Relaxed structures: Y on AlGaAs2(001)

The contact is strained to fit the semiconductor's face, in one or more orientations, and the learned potential PET-MAD chose the terminations. DFT then relaxed each cell, with the semiconductor's middle held.

A periodic cell with two interfaces (Al15As38Ga16Y30), relaxed in r2SCAN:
99
Lattice="4.0147 4.0147 0 -8.0294 8.0294 0 -2.6772 4.0616 38.0849" pbc="T T T"
As -2.007 4.015 0
As 2.007 4.015 0
As -6.022 8.029 0
As -2.007 8.029 0
Al -2.007 6.022 1.411
Al 2.007 6.022 1.411
Al -6.022 10.037 1.411
Al -2.007 10.037 1.411
As 0 2.007 2.822
As -4.015 6.022 2.822
As 0 6.022 2.822
As -4.015 10.037 2.822
Ga 0 4.015 4.245
Ga -4.015 8.029 4.245
Ga 0 8.029 4.245
Ga -4.015 12.044 4.245
As -2.005 4.001 5.64
As 2.002 3.993 5.678
As -6.03 8.059 5.667
As -1.994 8.065 5.693
Al -1.903 5.999 7.031
Al 1.915 6.016 7.058
Al -6.111 10.02 7.133
Al -1.965 10.121 7.11
As -3.904 5.952 8.508
As -0.123 2.133 8.59
As -4.047 10.047 8.551
As -0.024 5.999 8.665
Y -2.028 8.05 9.656
Ga -7.365 8.099 9.838
Y -2.141 3.973 9.88
Y 1.848 4.042 10.021
Ga -5.048 8.51 10.436
Ga -4.358 6.066 11.043
Ga -1.815 6.156 11.809
As 1.89 5.984 12.302
As -5.749 10.235 12.35
Y -7.751 8.242 12.769
Y -0.172 3.919 13.105
Y -3.735 8.085 13.184
Y 0.083 8.246 13.186
As -1.732 6.211 14.371
As -2.123 10.391 14.37
Y -5.066 10.383 15.217
Y 1.645 5.683 15.359
As -7.795 11.033 15.784
Y -1.59 8.386 16.392
Y -1.98 4.675 16.749
Y -6.87 8.179 16.733
Y -6.195 11.695 18.08
Y -3.923 9.288 18.757
Y -0.44 6.59 19.317
Y -3.884 5.99 19.506
Y -1.168 2.878 19.907
Y -6.846 8.111 20.268
Y -6.014 11.376 21.256
Y -2.142 8.517 21.982
Y -2.728 4.672 22.65
Y 0.079 5.809 22.718
As -3.512 10.915 22.956
Y -5.265 8.593 23.275
Y -8.509 9.825 23.279
Al -6.367 11.699 24.184
As -0.74 8.204 24.608
As -0.749 4.176 25.088
Y -2.835 10.227 25.842
Y -2.602 6.318 25.912
As -4.856 8.229 25.983
Y 1.155 6.45 26.164
As -4.945 12.275 26.203
Y -6.909 10.163 26.623
Al -0.512 8.697 27.595
Al -0.728 6.173 28.373
Y -4.838 7.819 28.792
As -2.549 9.54 28.78
Y -4.535 11.918 29.021
As -6.673 10.088 29.434
As -2.817 5.899 29.508
As -6.589 14.016 29.461
Ga -2.671 3.916 30.943
Ga -2.529 7.982 30.873
Ga -6.829 12.061 30.993
Ga -6.629 7.977 31.127
As -4.57 8.102 32.419
As -0.634 8.074 32.398
As -8.751 12.081 32.438
As -4.733 12.096 32.419
Al -4.685 6.069 33.829
Al -0.67 6.069 33.829
Al -8.699 10.084 33.829
Al -4.684 10.084 33.829
As -2.677 6.069 35.241
As -6.692 10.084 35.241
As -2.677 10.084 35.241
As -6.692 14.098 35.241
Ga -2.677 4.062 36.663
Ga -6.692 8.076 36.663
Ga -2.677 8.076 36.663
Ga -6.692 12.091 36.663

A periodic cell with two interfaces (Al24As57Ga24Y41), relaxed in r2SCAN:
146
Lattice="4.0147 8.0294 0 -8.0294 8.0294 0 0.3313 1.8948 36.74" pbc="T T T"
As -2.007 4.015 0
As 2.007 4.015 0
As -6.022 8.029 0
As -2.007 8.029 0
As 2.007 8.029 0
As -2.007 12.044 0
Al -2.007 6.022 1.411
Al 2.007 6.022 1.411
Al -6.022 10.037 1.411
Al -2.007 10.037 1.411
Al 2.007 10.037 1.411
Al -2.007 14.051 1.411
As 0 2.007 2.822
As -4.015 6.022 2.822
As 0 6.022 2.822
As -4.015 10.037 2.822
As 0 10.037 2.822
As -4.015 14.051 2.822
Ga 0 4.015 4.245
Ga -4.015 8.029 4.245
Ga 0 8.029 4.245
Ga -4.015 12.044 4.245
Ga 0 12.044 4.245
Ga -4.015 16.059 4.245
As -6.024 8.091 5.628
As -2.023 12.097 5.613
As -1.981 3.95 5.697
As -2.016 7.912 5.669
As 2.014 8.063 5.69
As -6.027 12.109 5.709
Al -2.129 10.02 6.851
Al -2.055 14.132 6.995
Al -6.066 10.065 7.075
Al -1.96 5.886 7.17
Al 2.029 6.125 7.173
Al 2.12 10.01 7.205
As -0.123 10.057 8.238
As -4.049 6.082 8.507
As -4.028 10.024 8.562
As -3.948 14.049 8.571
As 0.117 2.006 8.704
As 0.046 5.99 8.88
Y -1.937 12.005 9.338
Y -1.941 8.16 9.465
Y -5.872 11.999 9.719
Y -5.981 7.955 9.914
Ga 0.978 7.872 10.521
Ga 0.158 10.301 10.77
Y -3.015 5.237 11.104
Ga -4.717 14.734 11.26
Y -0.899 1.734 11.521
As -2.153 13.44 11.665
As -3.527 7.965 11.905
As -6.291 10.611 12.194
Y 0.566 5.569 12.422
Ga -0.787 8.427 12.352
Y -0.831 11.521 13.231
Y -6.03 7.615 13.378
Y -4.364 12.394 13.484
Ga -1.77 3.937 13.56
As 2.996 7.178 13.961
Ga -3.169 9.608 13.958
Y -2.385 6.832 14.437
Y 0.992 8.994 14.714
Y 0.502 2.456 14.966
As -1.271 13.651 15.434
Y 0.865 5.651 15.874
Y -2.141 10.967 16.341
As -5.019 11.773 16.312
Y -2.74 4.003 16.461
Y -4.921 8.759 16.621
Y -3.766 14.578 16.564
As -2.75 6.78 17.354
Y -0.299 8.007 17.744
Y 2.728 9.453 18.022
Y 1.014 3.605 18.69
Y -1.067 13.842 18.745
Y -3.774 11.802 19.042
Y -3.111 8.728 19.478
Y -0.258 10.677 19.533
Y -1.803 5.332 19.645
Y 2.349 6.411 19.761
Y -6.676 8.444 19.761
As 0.329 4.634 21.492
As 0.045 12.602 21.636
Y 0.11 7.589 21.726
As 3.377 8.088 21.923
Y 2.293 10.673 21.98
Y -2.851 13.775 21.984
Y -3.85 7.398 22.088
Y -5.275 11.207 22.115
Y -1.806 10.378 22.498
Al 2.472 6.562 23.69
As -1.657 7.133 24.001
As -1.611 14.828 24.354
Y 0.353 4.79 24.625
Y 0.368 12.846 24.577
Y -3.65 16.695 24.784
As -5.746 10.71 24.93
As 2.386 10.81 24.871
Y -3.681 8.793 25.208
Y 0.442 8.76 25.16
As -1.55 10.762 25.292
Y -3.709 12.683 25.257
Al 2.385 6.735 26.374
Al -1.683 6.72 26.547
Al -1.666 14.754 26.842
Al -1.68 4.114 27
Al -1.56 12.16 27.305
Y -5.745 10.023 27.711
As 0.36 7.753 27.873
As -3.751 15.864 27.865
As -3.641 7.85 27.972
As 0.37 3.926 28.207
As -3.745 11.948 28.267
As 0.46 11.839 28.479
Ga 0.362 5.911 29.58
Ga 0.315 9.669 29.578
Ga -3.711 13.981 29.604
Ga 0.162 1.871 29.673
Ga -3.63 5.946 29.69
Ga -3.63 9.896 29.735
As -1.68 13.969 31.04
As -1.615 5.942 31.072
As 2.335 5.939 31.053
As -5.746 9.928 31.074
As -1.639 9.895 31.085
As 2.251 9.887 31.104
Al -1.676 3.902 32.484
Al -5.691 7.917 32.484
Al -1.676 7.917 32.484
Al 2.339 7.917 32.484
Al -5.691 11.931 32.484
Al -1.676 11.931 32.484
As 0.331 3.902 33.896
As -3.683 7.917 33.896
As 0.331 7.917 33.896
As -3.683 11.931 33.896
As 0.331 11.931 33.896
As -3.683 15.946 33.896
Ga 0.331 1.895 35.318
Ga -3.683 5.91 35.318
Ga 0.331 5.909 35.318
Ga -3.683 9.924 35.318
Ga 0.331 9.924 35.318
Ga -3.683 13.939 35.318
